Relaxed crystal structures

BaO3 (P-421m), relaxed in r2SCAN:
{"group": "P-42_1m", "cell": {"a": 5.63, "c": 3.672}, "sites": [["Ba", "2a", 0, 0, 0], ["O", "2c", 0, 0.5, 0.255], ["O", "4e", 0.1522, 0.6522, 0.471]]}

Ba3O2(O2) (P63/mmc), relaxed in r2SCAN:
{"group": "P6_3/mmc", "cell": {"a": 4.481, "c": 18.575}, "sites": [["Ba", "2c", "1/3", "2/3", 0.25], ["Ba", "4f", "1/3", "2/3", 0.573], ["O", "4f", "1/3", "2/3", 0.4228], ["O", "4f", "1/3", "2/3", 0.7105]]}

Ba3O2(O2) (P63mc), relaxed in r2SCAN:
{"group": "P6_3mc", "cell": {"a": 4.441, "c": 19.294}, "sites": [["Ba", "2b", "1/3", "2/3", 0.2626], ["Ba", "2b", "1/3", "2/3", 0.576], ["Ba", "2b", "1/3", "2/3", 0.9213], ["O", "2b", "1/3", "2/3", 0.4004], ["O", "2b", "1/3", "2/3", 0.7092], ["O", "2b", "1/3", "2/3", 0.7856], ["O", "2b", "1/3", "2/3", 0.0573]]}
